Relaxed structures from a DFT study of F on C's site at the Si core of the basal 30° Shockley partial in SiC (P63mc)

They can include metastable forms and reference structures, such as a clean host or a free molecule. Learned potentials proposed many of the starting structures, and made any amorphous part.

The defect in the dipole's cell (C447FSi448, net moment 1 μB), relaxed in r2SCAN:
896
Lattice="19.1785 -20.1684 -0.681 18.2296 20.1684 0.7312 0 0 12.3107" pbc="T T T"
C 20.741 -0.306 0.031
Si 11.87 0.265 0.049
Si 17.152 0.312 0.039
Si 20.834 -2.194 0.149
C 15.402 -0.329 0.093
C 17.264 -17.957 0.185
Si 20.831 -17.334 0.191
C 20.885 -15.443 0.247
Si 19.11 -4.727 0.238
C 19.066 -2.83 0.17
C 24.444 -2.795 0.201
Si 15.496 -2.218 0.199
Si 26.204 -2.109 0.208
C 15.55 -15.434 0.278
Si 19.111 -14.811 0.256
C 19.141 -12.915 0.291
C 24.502 -12.93 0.318
Si 15.585 -12.288 0.322
Si 20.925 -12.294 0.294
C 15.593 -10.402 0.324
C 20.932 -10.401 0.307
Si 17.369 -9.773 0.304
Si 22.713 -9.769 0.33
C 17.363 -7.878 0.29
C 22.706 -7.866 0.327
Si 15.583 -7.26 0.301
Si 20.919 -7.245 0.293
C 15.565 -5.374 0.276
C 20.902 -5.351 0.255
Si 13.784 -4.754 0.314
Si 24.477 -4.696 0.293
C 13.746 -2.861 0.279
Si 10.25 -2.317 0.338
C 13.806 -12.902 0.359
C 10.257 -10.385 0.422
C 26.289 -10.409 0.392
Si 12.038 -9.771 0.373
C 12.034 -7.889 0.356
Si 10.253 -7.282 0.416
Si 26.286 -7.221 0.404
C 10.25 -5.41 0.421
C 26.282 -5.301 0.378
Si 28.071 -9.775 0.457
C 28.067 -7.861 0.484
Si 8.479 -4.782 0.495
Si 29.89 -4.697 0.549
C 8.487 -2.905 0.535
C 31.666 -5.35 0.601
C 29.918 -2.797 0.613
Si 4.996 -2.22 0.649
Si 8.665 0.248 0.592
C 3.217 -2.844 0.664
Si 31.74 -2.187 0.692
C 5.071 -0.327 0.747
C 31.854 -0.293 0.831
Si 3.321 0.312 0.774
Si 35.413 0.322 0.833
Si 30.108 0.356 0.892
C 3.422 2.201 0.871
Si 7.048 2.785 0.937
C 8.847 2.114 0.989
C 30.195 2.249 1.004
Si 33.733 2.846 0.953
C 7.09 4.682 0.997
Si 5.302 5.333 0.965
Si 7.112 7.854 1.045
Si 28.479 2.985 1.097
C 28.49 4.84 1.141
Si 10.699 5.293 1.124
Si 32.016 5.375 1.059
C 10.691 7.208 1.128
Si 26.711 5.431 1.227
C 26.708 7.307 1.226
Si 12.473 7.85 1.209
Si 28.489 7.911 1.165
C 12.465 9.751 1.22
Si 24.926 10.405 1.224
C 24.928 12.285 1.22
Si 25.21 0.485 1.344
C 24.995 2.342 1.251
Si 23.22 2.896 1.349
C 12.499 4.682 1.26
C 23.176 4.774 1.314
Si 16.079 5.349 1.329
Si 21.401 5.384 1.339
C 16.054 7.245 1.285
C 21.382 7.272 1.307
Si 17.829 7.877 1.305
Si 23.153 7.904 1.281
C 17.818 9.766 1.293
C 23.149 9.782 1.263
Si 14.248 10.388 1.264
Si 19.596 10.401 1.291
C 14.251 12.29 1.283
C 19.602 12.294 1.298
Si 12.47 12.922 1.251
Si 17.826 12.916 1.308
Si 23.157 12.912 1.268
C 17.849 14.805 1.339
C 23.172 14.794 1.299
Si 16.077 15.439 1.339
Si 21.408 15.433 1.335
C 14.343 2.189 1.424
C 19.711 2.217 1.427
Si 12.525 2.784 1.355
Si 17.921 2.838 1.428
C 17.868 4.727 1.359
C 16.125 17.333 1.399
Si 17.917 17.965 1.415
Si 19.821 0.324 1.543
C 17.995 19.859 1.492
C 18.072 -0.32 1.582
C 23.46 -0.274 1.56
Si 14.456 0.299 1.604
C 19.927 -17.96 1.716
Si 18.162 -17.329 1.733
C 16.401 -2.845 1.737
C 21.76 -2.811 1.712
Si 18.158 -2.208 1.694
Si 23.537 -2.166 1.707
C 12.667 -0.351 1.697
C 18.213 -15.44 1.789
Si 16.445 -14.806 1.817
Si 21.791 -14.819 1.796
C 21.819 -12.919 1.831
Si 18.252 -12.292 1.834
C 18.26 -10.402 1.842
Si 20.038 -9.771 1.843
C 14.695 -7.879 1.849
C 20.032 -7.873 1.832
Si 18.249 -7.253 1.822
C 18.229 -5.363 1.787
C 23.584 -5.346 1.83
Si 16.444 -4.738 1.797
Si 21.789 -4.715 1.787
Si 12.831 -2.233 1.81
C 16.471 -12.913 1.852
Si 12.925 -12.273 1.908
Si 23.606 -12.3 1.854
C 12.928 -10.395 1.903
C 23.61 -10.401 1.875
Si 14.703 -9.77 1.866
Si 25.394 -9.77 1.921
C 25.388 -7.855 1.932
Si 12.914 -7.264 1.883
Si 23.596 -7.243 1.869
C 12.896 -5.377 1.868
Si 11.115 -4.756 1.944
Si 27.188 -4.675 1.92
C 27.176 -2.691 1.878
Si 9.365 -9.77 1.97
C 9.362 -7.895 1.96
Si 7.589 -7.272 2.02
Si 28.964 -7.232 2.041
C 7.597 -5.398 2.044
C 11.069 -2.83 1.952
C 28.97 -5.318 2.06
Si 5.837 -4.748 2.104
Si 7.664 -2.258 2.116
Si 27.576 0.638 2.117
Si 32.577 -4.722 2.162
C 5.875 -2.855 2.162
C 32.621 -2.825 2.228
Si 2.344 -2.207 2.214
Si 29.031 -2.146 2.157
C 7.825 -0.367 2.195
Si 34.423 -2.199 2.264
C 2.415 -0.314 2.291
Si 0.662 0.32 2.312
Si 6.023 0.287 2.276
C 29.181 -0.279 2.432
C 34.506 -0.306 2.36
Si 32.744 0.332 2.392
C 6.124 2.173 2.443
Si 4.341 2.818 2.428
C 32.835 2.219 2.485
Si 31.085 2.863 2.548
C 4.393 4.711 2.487
Si 9.781 2.725 2.62
C 9.792 4.643 2.627
C 31.121 4.752 2.602
Si 8.001 5.305 2.561
C 8.009 7.217 2.589
C 27.61 2.398 2.666
Si 29.369 5.422 2.678
C 29.376 7.299 2.695
Si 9.794 7.843 2.657
C 9.788 9.75 2.685
Si 11.569 10.388 2.749
Si 25.849 2.929 2.787
C 25.821 4.799 2.792
Si 13.397 5.327 2.801
Si 24.053 5.406 2.837
C 13.377 7.228 2.763
C 24.042 7.288 2.818
Si 15.155 7.865 2.812
Si 20.494 7.887 2.846
Si 25.818 7.91 2.772
C 15.144 9.758 2.808
C 20.485 9.773 2.829
C 25.815 9.783 2.755
Si 16.925 10.395 2.829
Si 22.261 10.406 2.807
C 11.567 12.298 2.776
C 16.93 12.291 2.842
C 22.266 12.293 2.809
Si 15.151 12.915 2.831
Si 20.494 12.917 2.838
C 11.609 2.135 2.897
C 22.368 2.233 2.916
Si 20.581 2.85 2.949
C 15.193 4.712 2.869
C 20.53 4.737 2.891
Si 18.747 5.362 2.891
C 18.722 7.256 2.851
C 15.173 14.807 2.863
C 20.514 14.803 2.869
Si 18.746 15.437 2.887
C 18.791 17.33 2.943
Si 22.481 0.342 3.042
C 17.041 2.206 2.976
Si 15.241 2.823 2.951
C 15.41 -0.334 3.135
C 20.729 -0.308 3.098
Si 17.156 0.311 3.093
C 19.063 -2.832 3.247
Si 20.828 -2.197 3.224
C 17.263 -17.957 3.261
Si 20.832 -17.335 3.267
C 20.887 -15.444 3.324
Si 19.112 -14.812 3.333
C 15.566 -5.375 3.35
C 20.9 -5.356 3.33
Si 19.108 -4.729 3.315
C 13.747 -2.866 3.335
C 24.446 -2.829 3.302
Si 15.496 -2.221 3.262
Si 11.794 0.255 3.297
C 15.55 -15.434 3.354
C 13.807 -12.902 3.435
C 19.141 -12.915 3.368
C 24.5 -12.928 3.396
Si 15.586 -12.288 3.398
Si 20.925 -12.294 3.371
C 15.593 -10.402 3.399
C 20.932 -10.401 3.384
Si 12.037 -9.772 3.448
Si 17.37 -9.773 3.381
Si 22.713 -9.771 3.408
C 12.034 -7.89 3.433
C 17.364 -7.879 3.365
C 22.706 -7.869 3.405
Si 15.584 -7.26 3.378
Si 20.918 -7.249 3.369
Si 13.785 -4.756 3.386
Si 24.46 -4.736 3.377
Si 26.251 -2.426 3.436
C 10.256 -10.385 3.5
C 26.288 -10.41 3.469
Si 28.072 -9.779 3.534
Si 10.253 -7.284 3.484
Si 26.285 -7.233 3.483
C 10.249 -5.413 3.491
C 26.282 -5.311 3.463
C 28.068 -7.864 3.562
Si 8.476 -4.788 3.583
Si 29.89 -4.706 3.634
C 8.475 -2.915 3.645
Si 10.23 -2.315 3.598
C 31.667 -5.353 3.679
C 3.217 -2.844 3.735
C 29.92 -2.805 3.698
Si 4.997 -2.22 3.718
F 26.071 -0.711 3.686
Si 31.738 -2.186 3.773
C 5.08 -0.327 3.79
Si 3.325 0.312 3.831
Si 8.593 0.262 3.841
C 31.822 -0.293 3.916
Si 35.413 0.323 3.908
C 3.425 2.201 3.945
Si 30.054 0.356 3.981
Si 7.034 2.8 4.022
Si 33.734 2.846 4.027
Si 5.299 5.338 4.043
C 8.812 2.137 4.085
C 30.189 2.239 4.091
C 7.082 4.692 4.076
Si 32.017 5.375 4.135
Si 7.111 7.853 4.123
C 10.219 -0.506 4.16
Si 28.467 2.929 4.201
C 28.481 4.803 4.228
Si 10.7 5.293 4.198
C 10.692 7.208 4.204
Si 28.488 7.911 4.242
C 12.505 4.686 4.331
Si 26.713 5.421 4.306
C 26.709 7.299 4.303
Si 12.474 7.848 4.286
C 12.466 9.749 4.296
C 23.149 9.78 4.341
Si 14.249 10.387 4.341
Si 24.926 10.405 4.301
C 24.928 12.285 4.297
Si 12.472 12.919 4.33
Si 23.157 12.912 4.343
C 25.011 2.205 4.366
Si 12.538 2.794 4.426
Si 23.221 2.86 4.437
C 17.866 4.725 4.437
C 23.189 4.746 4.394
Si 16.077 5.347 4.407
Si 21.407 5.371 4.418
C 16.053 7.244 4.363
C 21.387 7.264 4.386
Si 17.828 7.876 4.383
Si 23.154 7.901 4.359
C 17.817 9.765 4.37
Si 19.596 10.401 4.369
C 14.252 12.289 4.361
C 19.601 12.293 4.376
Si 17.826 12.916 4.386
C 17.849 14.805 4.416
C 23.173 14.794 4.372
Si 16.078 15.438 4.416
Si 21.408 15.433 4.411
C 14.36 2.191 4.496
C 19.709 2.215 4.504
Si 17.918 2.835 4.505
C 16.126 17.333 4.474
Si 17.917 17.965 4.492
C 23.339 -0.323 4.617
Si 19.807 0.322 4.617
C 17.995 19.859 4.569
C 18.052 -0.32 4.659
Si 14.54 0.297 4.665
Si 24.999 0.371 4.729
C 19.93 -17.961 4.792
Si 18.164 -17.33 4.808
C 16.389 -2.842 4.815
C 21.73 -2.833 4.788
Si 18.149 -2.209 4.771
Si 23.493 -2.212 4.802
C 12.851 -0.367 4.753
C 18.214 -15.44 4.866
Si 16.445 -14.806 4.894
Si 21.788 -14.815 4.875
C 16.471 -12.912 4.929
C 21.817 -12.917 4.909
Si 18.252 -12.292 4.912
Si 23.605 -12.301 4.933
C 18.26 -10.402 4.919
Si 14.708 -9.776 4.943
Si 20.038 -9.772 4.92
C 14.707 -7.892 4.926
C 20.031 -7.874 4.91
Si 18.247 -7.254 4.899
C 12.93 -5.417 4.945
C 18.225 -5.364 4.864
C 23.577 -5.353 4.917
Si 16.439 -4.737 4.875
Si 21.777 -4.73 4.868
Si 12.877 -2.26 4.883
Si 12.926 -12.272 4.984
C 12.929 -10.394 4.98
C 23.609 -10.402 4.954
Si 9.366 -9.766 5.048
Si 25.393 -9.773 5
C 9.364 -7.887 5.038
C 25.388 -7.859 5.012
Si 12.931 -7.284 4.96
Si 23.595 -7.249 4.952
Si 11.155 -4.835 5.018
Si 27.202 -4.727 5.041
C 11.17 -3.006 5.021
C 27.21 -2.82 4.99
Si 7.587 -7.274 5.098
Si 28.972 -7.247 5.122
C 7.59 -5.402 5.124
C 28.984 -5.347 5.143
Si 5.827 -4.754 5.182
Si 32.58 -4.725 5.238
C 5.842 -2.868 5.242
Si 7.601 -2.25 5.198
Si 29.031 -2.164 5.242
C 32.629 -2.829 5.3
Si 2.351 -2.208 5.291
Si 34.428 -2.2 5.339
C 7.614 -0.358 5.295
C 2.433 -0.314 5.366
C 34.513 -0.306 5.429
Si 0.67 0.318 5.388
Si 5.927 0.303 5.367
C 29.138 -0.276 5.507
Si 32.757 0.332 5.454
C 6.1 2.187 5.524
Si 4.331 2.829 5.508
C 32.84 2.22 5.559
Si 31.09 2.865 5.622
C 4.387 4.718 5.566
Si 8.002 5.305 5.638
Si 9.8 2.738 5.687
C 9.798 4.65 5.704
C 31.124 4.753 5.677
Si 29.372 5.423 5.746
C 8.009 7.217 5.668
Si 9.794 7.842 5.735
C 27.586 2.366 5.757
C 13.375 7.226 5.842
C 29.378 7.3 5.767
Si 25.818 7.909 5.847
C 9.789 9.748 5.763
C 25.815 9.784 5.831
Si 11.572 10.383 5.827
C 10.245 -0.514 5.9
Si 25.842 2.929 5.891
C 15.191 4.712 5.95
C 25.82 4.794 5.863
Si 13.394 5.323 5.882
Si 24.052 5.401 5.917
C 18.723 7.255 5.928
C 24.043 7.285 5.894
Si 15.154 7.863 5.89
Si 20.495 7.886 5.922
C 15.144 9.757 5.886
C 20.486 9.772 5.905
Si 16.925 10.394 5.907
Si 22.262 10.406 5.884
C 11.573 12.289 5.855
C 16.93 12.29 5.919
C 22.267 12.294 5.886
Si 15.152 12.913 5.909
Si 20.494 12.917 5.915
C 15.175 14.805 5.94
C 20.516 14.804 5.946
C 11.64 2.153 5.957
C 22.36 2.223 6.002
Si 15.237 2.822 6.032
Si 20.577 2.848 6.028
C 20.53 4.736 5.969
Si 18.746 5.361 5.967
Si 18.748 15.437 5.964
C 18.794 17.331 6.02
C 25.94 -0.299 6.141
Si 22.436 0.331 6.149
C 17.039 2.205 6.057
C 15.4 -0.33 6.245
C 20.7 -0.317 6.18
Si 11.871 0.265 6.204
Si 17.15 0.311 6.19
Si 27.589 0.556 6.158
C 17.265 -17.957 6.337
Si 20.831 -17.335 6.346
C 19.053 -2.837 6.324
Si 20.814 -2.206 6.306
C 15.551 -15.434 6.431
C 20.885 -15.444 6.402
Si 19.111 -14.812 6.411
C 19.141 -12.915 6.446
Si 20.925 -12.294 6.449
C 17.363 -7.879 6.444
Si 20.917 -7.251 6.45
C 15.565 -5.374 6.43
C 20.895 -5.36 6.412
Si 19.104 -4.732 6.394
C 13.746 -2.862 6.433
C 24.431 -2.819 6.373
Si 15.495 -2.219 6.353
Si 26.208 -2.168 6.424
C 13.807 -12.901 6.512
C 24.502 -12.931 6.474
Si 15.586 -12.288 6.476
C 15.593 -10.402 6.479
C 20.931 -10.401 6.463
C 26.288 -10.411 6.548
Si 12.038 -9.771 6.527
Si 17.37 -9.773 6.459
Si 22.713 -9.772 6.487
C 12.034 -7.889 6.511
C 22.705 -7.87 6.487
Si 15.584 -7.26 6.456
Si 13.784 -4.754 6.468
Si 24.471 -4.719 6.459
Si 10.251 -2.317 6.493
C 10.257 -10.385 6.576
Si 28.072 -9.781 6.614
C 28.068 -7.869 6.642
Si 10.253 -7.282 6.57
Si 26.283 -7.239 6.569
C 10.25 -5.41 6.576
C 26.276 -5.333 6.551
Si 8.479 -4.782 6.65
Si 29.9 -4.712 6.712
C 8.487 -2.905 6.69
Si 8.666 0.248 6.747
C 31.674 -5.357 6.757
C 3.216 -2.844 6.819
C 29.941 -2.813 6.769
Si 4.995 -2.22 6.804
Si 31.755 -2.193 6.846
C 5.07 -0.327 6.902
Si 3.321 0.312 6.929
C 31.874 -0.299 6.981
Si 35.415 0.323 6.983
C 3.422 2.201 7.026
Si 30.139 0.344 7.052
C 8.848 2.114 7.145
Si 7.049 2.784 7.093
Si 33.736 2.846 7.103
Si 5.302 5.333 7.121
C 30.199 2.242 7.163
C 7.09 4.682 7.153
Si 32.019 5.376 7.211
Si 7.112 7.852 7.201
Si 28.483 2.977 7.274
C 28.491 4.832 7.3
Si 10.699 5.292 7.28
C 10.691 7.207 7.284
Si 28.49 7.911 7.317
C 12.499 4.682 7.416
Si 26.713 5.425 7.382
C 16.053 7.245 7.44
C 26.709 7.302 7.378
Si 12.474 7.848 7.365
Si 23.154 7.9 7.436
C 12.466 9.748 7.375
C 17.818 9.765 7.447
C 23.149 9.779 7.417
Si 14.25 10.386 7.419
Si 19.596 10.401 7.446
Si 24.926 10.405 7.378
C 14.254 12.287 7.439
C 24.927 12.285 7.375
Si 12.475 12.916 7.408
Si 23.157 12.912 7.422
C 24.994 2.254 7.46
Si 12.526 2.784 7.511
Si 23.221 2.871 7.523
C 17.866 4.726 7.514
C 23.181 4.755 7.472
Si 16.078 5.349 7.484
Si 21.403 5.376 7.497
C 21.384 7.267 7.463
Si 17.828 7.876 7.46
C 19.602 12.293 7.453
Si 17.826 12.916 7.463
C 17.85 14.805 7.494
C 23.172 14.794 7.454
Si 16.079 15.438 7.493
Si 21.408 15.433 7.491
Si 25.064 0.359 7.647
C 14.344 2.189 7.579
C 19.707 2.216 7.583
Si 17.918 2.838 7.583
C 16.127 17.333 7.551
Si 17.918 17.965 7.569
C 17.996 19.859 7.644
C 18.059 -0.323 7.738
C 23.337 -0.301 7.706
Si 19.801 0.321 7.702
Si 14.457 0.298 7.759
C 19.927 -17.96 7.87
Si 18.162 -17.329 7.887
C 18.213 -15.44 7.944
C 18.227 -5.366 7.944
Si 21.78 -4.724 7.946
C 16.396 -2.846 7.893
C 21.729 -2.828 7.866
Si 18.151 -2.211 7.851
Si 23.496 -2.187 7.873
C 12.668 -0.351 7.852
Si 16.445 -14.807 7.972
Si 21.79 -14.819 7.952
C 16.471 -12.913 8.007
C 21.818 -12.919 7.987
Si 18.252 -12.292 7.99
Si 23.605 -12.301 8.011
C 18.26 -10.402 7.997
C 23.609 -10.403 8.032
Si 14.704 -9.769 8.021
Si 20.038 -9.772 7.999
C 14.696 -7.878 8.004
C 20.031 -7.875 7.989
Si 12.915 -7.263 8.038
Si 18.248 -7.254 7.978
Si 23.596 -7.241 8.031
C 12.896 -5.377 8.024
C 23.58 -5.344 7.995
Si 16.442 -4.739 7.953
C 27.208 -2.737 8.009
Si 12.831 -2.233 7.965
Si 12.928 -12.269 8.061
C 12.93 -10.392 8.058
Si 9.365 -9.769 8.125
Si 25.392 -9.773 8.08
C 9.362 -7.894 8.114
C 25.385 -7.862 8.093
Si 11.115 -4.756 8.099
Si 27.193 -4.673 8.088
C 11.069 -2.83 8.107
Si 7.589 -7.272 8.174
Si 28.967 -7.236 8.198
C 7.597 -5.397 8.199
C 28.976 -5.329 8.217
Si 5.837 -4.748 8.259
Si 32.582 -4.725 8.318
C 5.874 -2.855 8.317
Si 7.664 -2.258 8.272
Si 29.056 -2.163 8.307
C 32.631 -2.828 8.382
Si 2.344 -2.208 8.369
Si 34.43 -2.2 8.419
C 7.825 -0.367 8.35
C 2.414 -0.314 8.445
Si 6.022 0.287 8.431
C 34.52 -0.307 8.512
Si 0.661 0.319 8.466
Si 32.766 0.332 8.544
Si 27.646 0.559 8.504
C 29.279 -0.296 8.597
C 6.124 2.173 8.599
C 32.844 2.22 8.637
Si 4.341 2.817 8.583
C 4.393 4.71 8.643
Si 31.097 2.867 8.701
Si 8.001 5.304 8.717
C 8.009 7.217 8.745
C 27.621 2.382 8.835
Si 9.781 2.725 8.775
C 9.792 4.643 8.783
C 31.127 4.756 8.753
Si 29.377 5.433 8.828
C 29.38 7.307 8.846
Si 9.794 7.842 8.813
C 9.788 9.748 8.841
C 25.83 4.803 8.939
C 13.377 7.228 8.919
Si 25.819 7.912 8.923
C 25.815 9.784 8.908
Si 11.571 10.386 8.905
C 11.57 12.294 8.932
Si 25.854 2.934 8.962
C 15.193 4.712 9.024
C 20.527 4.739 9.047
Si 13.396 5.326 8.957
Si 18.745 5.363 9.046
Si 24.055 5.404 8.993
C 18.721 7.256 9.006
C 24.044 7.288 8.972
Si 15.155 7.864 8.968
Si 20.493 7.888 9
C 15.144 9.757 8.964
C 20.485 9.773 8.983
Si 16.926 10.394 8.984
Si 22.261 10.406 8.961
C 16.931 12.291 8.997
C 22.266 12.294 8.964
Si 15.153 12.914 8.987
Si 20.494 12.917 8.993
C 15.177 14.806 9.018
C 20.514 14.803 9.024
Si 18.746 15.437 9.042
C 26.067 -0.245 9.148
C 11.609 2.134 9.053
C 17.041 2.206 9.133
C 22.352 2.232 9.08
Si 15.241 2.823 9.107
Si 20.574 2.851 9.107
C 18.79 17.33 9.098
Si 22.437 0.339 9.218
C 15.409 -0.334 9.293
C 20.698 -0.312 9.26
Si 17.154 0.311 9.253
C 17.266 -17.957 9.417
Si 20.832 -17.335 9.423
C 19.053 -2.835 9.404
C 24.453 -2.789 9.439
Si 15.496 -2.222 9.42
Si 20.815 -2.2 9.383
C 15.551 -15.434 9.509
C 20.886 -15.444 9.48
Si 19.111 -14.812 9.489
C 19.141 -12.915 9.524
Si 20.925 -12.294 9.527
C 20.932 -10.401 9.541
Si 17.37 -9.772 9.537
C 17.363 -7.879 9.521
Si 15.584 -7.26 9.534
Si 20.917 -7.248 9.528
C 15.566 -5.374 9.506
C 20.897 -5.356 9.49
Si 13.785 -4.756 9.542
Si 19.105 -4.73 9.473
Si 24.481 -4.694 9.53
C 13.747 -2.866 9.491
Si 26.24 -2.116 9.467
Si 11.795 0.254 9.453
C 13.807 -12.9 9.59
C 24.5 -12.928 9.551
Si 15.586 -12.287 9.553
C 15.594 -10.402 9.554
C 26.289 -10.41 9.626
Si 12.039 -9.769 9.604
Si 22.713 -9.77 9.565
C 12.035 -7.888 9.588
C 22.705 -7.867 9.564
Si 10.254 -7.283 9.639
Si 26.285 -7.222 9.639
C 10.249 -5.413 9.647
C 26.282 -5.308 9.614
C 10.258 -10.381 9.655
Si 28.071 -9.776 9.69
C 28.067 -7.863 9.718
Si 8.476 -4.788 9.739
C 31.672 -5.355 9.834
Si 29.896 -4.707 9.788
C 8.475 -2.915 9.801
Si 10.23 -2.315 9.754
C 3.217 -2.843 9.891
C 29.937 -2.811 9.851
Si 4.997 -2.22 9.873
Si 31.75 -2.187 9.928
C 5.079 -0.327 9.946
Si 3.324 0.312 9.987
Si 8.593 0.262 9.996
C 31.871 -0.294 10.073
Si 35.417 0.323 10.066
Si 30.125 0.359 10.131
C 3.424 2.201 10.101
C 8.812 2.137 10.241
C 30.208 2.249 10.241
Si 7.034 2.8 10.178
Si 33.737 2.846 10.183
C 7.082 4.692 10.232
Si 5.298 5.338 10.199
C 10.22 -0.506 10.316
Si 28.486 2.963 10.342
Si 32.019 5.378 10.29
Si 7.112 7.853 10.279
C 28.494 4.829 10.374
Si 10.7 5.293 10.354
C 10.692 7.208 10.36
Si 12.474 7.848 10.442
Si 28.491 7.917 10.395
C 24.993 2.274 10.516
C 12.505 4.686 10.487
C 23.181 4.762 10.548
Si 26.72 5.438 10.454
C 16.053 7.244 10.519
C 21.384 7.27 10.54
C 26.713 7.312 10.454
Si 17.828 7.877 10.538
Si 23.153 7.905 10.512
C 12.466 9.75 10.453
C 17.818 9.766 10.526
C 23.149 9.782 10.494
Si 14.249 10.387 10.497
Si 19.596 10.401 10.524
Si 24.927 10.406 10.455
C 14.253 12.288 10.516
C 19.602 12.294 10.531
C 24.928 12.286 10.452
Si 12.473 12.919 10.485
Si 17.826 12.916 10.541
Si 23.157 12.912 10.498
C 23.172 14.795 10.527
Si 25.11 0.384 10.625
Si 12.539 2.794 10.582
Si 23.222 2.876 10.591
C 17.865 4.725 10.593
Si 16.076 5.348 10.563
Si 21.403 5.379 10.572
C 17.85 14.805 10.572
Si 16.079 15.438 10.572
Si 21.408 15.433 10.566
C 16.127 17.333 10.632
Si 17.918 17.965 10.649
C 23.369 -0.284 10.748
C 14.36 2.191 10.652
C 19.706 2.217 10.663
Si 17.916 2.836 10.662
C 17.997 19.859 10.726
C 18.053 -0.319 10.822
Si 14.54 0.297 10.823
Si 19.809 0.323 10.784
C 19.93 -17.961 10.949
C 21.741 -2.819 10.938
Si 18.15 -2.208 10.93
Si 23.508 -2.168 10.933
C 12.851 -0.367 10.909
Si 18.164 -17.331 10.966
C 18.213 -15.441 11.022
Si 21.788 -14.815 11.03
C 18.225 -5.363 11.023
Si 16.439 -4.736 11.032
Si 21.786 -4.716 11.02
C 16.39 -2.841 10.973
Si 12.877 -2.26 11.039
Si 16.445 -14.806 11.051
C 16.47 -12.912 11.085
C 21.818 -12.916 11.064
Si 12.927 -12.269 11.14
Si 18.252 -12.292 11.068
Si 23.606 -12.3 11.089
C 12.93 -10.392 11.136
C 18.26 -10.402 11.075
C 23.61 -10.401 11.109
Si 14.709 -9.775 11.099
Si 20.038 -9.771 11.077
C 14.707 -7.891 11.082
C 20.03 -7.872 11.067
Si 12.931 -7.283 11.116
Si 18.246 -7.253 11.056
Si 23.598 -7.235 11.105
C 12.93 -5.416 11.101
C 23.585 -5.336 11.066
C 27.203 -2.734 11.083
Si 9.367 -9.765 11.204
Si 25.394 -9.767 11.156
C 9.365 -7.886 11.193
C 25.388 -7.852 11.167
Si 11.155 -4.835 11.173
Si 27.192 -4.661 11.156
C 11.17 -3.006 11.177
Si 7.588 -7.274 11.254
Si 28.966 -7.231 11.274
C 7.589 -5.402 11.279
C 28.973 -5.326 11.294
Si 5.827 -4.754 11.337
Si 32.579 -4.724 11.395
C 5.842 -2.868 11.397
Si 2.351 -2.208 11.447
Si 7.601 -2.25 11.354
Si 29.028 -2.147 11.373
C 32.627 -2.828 11.462
Si 34.427 -2.2 11.498
C 7.614 -0.358 11.45
C 2.433 -0.314 11.523
Si 0.669 0.318 11.545
Si 5.926 0.303 11.522
C 29.19 -0.263 11.621
C 34.519 -0.306 11.592
Si 32.766 0.333 11.621
C 6.099 2.187 11.679
C 32.845 2.221 11.717
Si 4.331 2.829 11.663
C 4.387 4.718 11.721
Si 9.8 2.738 11.843
Si 31.097 2.87 11.779
C 31.126 4.758 11.833
Si 8.003 5.306 11.793
C 8.01 7.217 11.823
C 27.591 2.421 11.868
C 9.798 4.65 11.859
Si 29.376 5.434 11.9
C 29.379 7.308 11.923
Si 9.794 7.843 11.89
C 9.788 9.75 11.918
Si 25.841 2.979 12.002
C 25.826 4.834 12.007
Si 13.394 5.324 12.038
C 13.375 7.227 11.998
C 24.041 7.297 12.049
Si 15.154 7.864 12.046
Si 25.819 7.914 12.002
C 15.144 9.757 12.042
C 25.817 9.787 11.986
Si 11.57 10.388 11.982
Si 22.262 10.407 12.039
C 11.569 12.296 12.009
C 22.267 12.295 12.042
C 10.245 -0.514 12.056
C 25.98 -0.268 12.117
Si 27.627 0.593 12.144
C 11.639 2.153 12.112
C 15.191 4.712 12.105
C 20.529 4.739 12.124
Si 18.746 5.362 12.122
Si 24.05 5.418 12.068
C 18.722 7.257 12.083
Si 20.493 7.89 12.077
C 20.486 9.774 12.061
Si 16.925 10.394 12.062
C 16.93 12.291 12.075
Si 15.151 12.914 12.065
Si 20.494 12.918 12.071
C 15.175 14.807 12.096
C 20.516 14.804 12.102
Si 18.747 15.438 12.12
C 17.039 2.206 12.215
C 22.363 2.236 12.155
Si 15.238 2.822 12.188
Si 20.58 2.85 12.183
C 18.794 17.331 12.177
Si 22.501 0.345 12.29
